Relaxed structures: I4/m Ti5Se4(100) on P63/mmc Ru(0001)

2 cells of Ti5Se4(100) on 11 of Ru(0001), with [001] along [5-4-10]; the film is strained by +4.4% and −1.2% in the plane and −1.0% along its normal. The learned potential PET-MAD placed the film on the substrate, for up to three pairs of terminations. DFT then relaxed up to 6 Å on each side of the interface, with the rest of the substrate held and the rest of the film rigid, and the same atoms of each slab alone.

The interface (66 Ru, 24 Se and 30 Ti atoms), relaxed in r2SCAN+rVV10:
120
Lattice="-1.3496 7.0126 0 -9.4471 -2.3375 0 0 0 40.32" pbc="T T F"
Ru -9.446 -0.78 6.791
Ru -6.747 -0.78 6.791
Ru -4.048 -0.78 6.791
Ru -8.097 1.557 6.791
Ru -5.398 1.557 6.791
Ru -2.698 1.557 6.791
Ru -9.446 3.895 6.791
Ru -6.747 3.895 6.791
Ru -4.048 3.895 6.791
Ru -1.349 3.895 6.791
Ru -2.698 6.232 6.791
Ru -8.097 -1.558 8.843
Ru -9.447 0.78 8.843
Ru -6.748 0.779 8.843
Ru -4.049 0.78 8.843
Ru -1.349 0.779 8.843
Ru -8.097 3.117 8.843
Ru -5.398 3.117 8.843
Ru -2.699 3.117 8.843
Ru -6.748 5.455 8.843
Ru -4.049 5.455 8.843
Ru -1.349 5.455 8.843
Ru -9.448 -0.78 10.995
Ru -6.749 -0.78 10.995
Ru -4.049 -0.78 10.995
Ru -8.098 1.557 10.995
Ru -5.399 1.557 10.995
Ru -2.7 1.557 10.995
Ru -9.448 3.895 10.995
Ru -6.749 3.895 10.995
Ru -4.049 3.895 10.995
Ru -1.35 3.895 10.995
Ru -2.7 6.232 10.995
Ru -8.107 -1.564 13.13
Ru -9.461 0.769 13.135
Ru -6.753 0.776 13.138
Ru -4.045 0.771 13.129
Ru -1.352 0.771 13.135
Ru -8.114 3.11 13.123
Ru -5.397 3.113 13.131
Ru -2.697 3.114 13.145
Ru -6.751 5.456 13.134
Ru -4.047 5.461 13.122
Ru -1.358 5.454 13.152
Ru -8.114 1.529 15.229
Ru -5.368 1.559 15.231
Ru -2.696 1.555 15.247
Ru -6.734 3.884 15.212
Ru -4.044 3.923 15.223
Ru -9.483 -0.789 15.273
Ru -6.734 -0.79 15.251
Ru -4.053 -0.772 15.274
Ru -9.472 3.912 15.25
Ru -1.359 3.906 15.299
Ru -2.7 6.239 15.315
Ru -8.037 3.093 17.247
Ru -6.665 0.807 17.314
Ru -4.049 0.757 17.34
Ru -5.381 3.114 17.312
Ru -4.061 5.457 17.345
Ru -8.111 -1.515 17.355
Ru -9.533 0.718 17.407
Ru -1.398 0.77 17.422
Ru -2.78 3.087 17.372
Ru -6.699 5.402 17.373
Ru -1.41 5.505 17.49
Se -8.114 0.91 19.275
Ti -1.601 3.758 19.28
Se -9.119 3.982 19.255
Ti -6.134 -0.721 19.522
Ti -6.619 3.114 19.488
Ti -9.462 -1.289 19.812
Se -5.199 1.415 20.962
Se -5.838 4.981 21.065
Ti -7.741 0.858 21.621
Ti -8.425 4.401 21.566
Se -0.895 2.655 21.878
Se -1.546 6.203 21.982
Ti -5.58 -0.435 22.778
Ti -6.256 3.027 22.753
Ti -8.706 -1.123 23.298
Ti -9.379 2.316 23.294
Se -3.248 0.183 23.686
Se -3.926 3.682 23.688
Se -7.899 4.531 24.123
Se -7.231 1.022 24.162
Ti -1.814 2.36 24.369
Ti -2.496 5.856 24.378
Ti -4.861 1.65 25.04
Ti -5.536 5.156 25.04
Se -9.604 -1.456 25.698
Se -10.279 2.05 25.698
Ti -2.71 0.309 26.262
Ti -3.385 3.815 26.262
Se -5.262 -0.269 26.827
Se -5.936 3.238 26.827
Ti -1.227 2.469 27.487
Ti -1.902 5.975 27.487
Ti -4.238 1.776 28.107
Ti -4.913 5.282 28.107
Se -8.334 0.764 28.406
Se -9.009 4.271 28.406
Se -2.14 0.439 28.862
Se -2.815 3.946 28.862
Ti -6.211 -0.587 29.188
Ti -6.886 2.919 29.188
Ti -9.271 -1.255 29.808
Ti -9.946 2.251 29.808
Se -5.154 1.442 30.488
Se -5.829 4.948 30.488
Ti -7.759 0.9 30.981
Ti -8.433 4.406 30.981
Se -0.864 2.706 31.629
Se -1.539 6.213 31.629
Ti -5.768 -0.514 32.108
Ti -6.443 2.993 32.108
Ti -8.468 -1.075 32.717
Ti -9.143 2.431 32.717
Se -7.204 1.01 33.634
Se -7.879 4.516 33.634

The strained slab of I4/m Ti5Se4(100) alone (24 Se and 30 Ti atoms), relaxed in r2SCAN+rVV10:
54
Lattice="-1.3496 7.0126 0 -9.4471 -2.3375 0 0 0 28" pbc="T T F"
Se -8.369 0.734 6.632
Se -9.047 4.24 6.634
Ti -6.424 -0.692 7.515
Ti -7.1 2.817 7.515
Ti -9.15 -1.253 8.152
Ti -9.823 2.247 8.152
Se -5.258 1.371 8.614
Se -5.932 4.877 8.615
Ti -7.817 0.842 9.254
Ti -8.491 4.35 9.254
Se -0.971 2.637 9.762
Se -1.645 6.143 9.759
Ti -5.585 -0.5 10.439
Ti -6.259 3.006 10.439
Ti -8.703 -1.187 11.048
Ti -9.377 2.322 11.048
Se -3.292 0.137 11.412
Se -3.967 3.643 11.412
Se -7.217 0.985 11.813
Se -7.892 4.492 11.813
Ti -1.874 2.308 12.154
Ti -2.548 5.815 12.153
Ti -4.892 1.611 12.778
Ti -5.567 5.118 12.778
Se -0.188 0.843 13.436
Se -0.863 4.349 13.436
Ti -2.741 0.271 14
Ti -3.416 3.777 14
Se -5.293 -0.307 14.565
Se -5.967 3.199 14.565
Ti -1.258 2.431 15.225
Ti -1.933 5.937 15.225
Ti -4.269 1.737 15.845
Ti -4.944 5.244 15.845
Se -8.365 0.726 16.144
Se -9.04 4.232 16.144
Se -2.171 0.401 16.6
Se -2.846 3.907 16.6
Ti -6.242 -0.626 16.926
Ti -6.917 2.881 16.926
Ti -9.302 -1.294 17.546
Ti -9.977 2.213 17.546
Se -5.185 1.404 18.226
Se -5.86 4.91 18.226
Ti -7.79 0.862 18.719
Ti -8.464 4.368 18.719
Se -0.895 2.668 19.367
Se -1.57 6.174 19.367
Ti -5.799 -0.552 19.846
Ti -6.474 2.954 19.846
Ti -8.499 -1.114 20.455
Ti -9.174 2.393 20.455
Se -7.235 0.971 21.372
Se -7.91 4.478 21.372
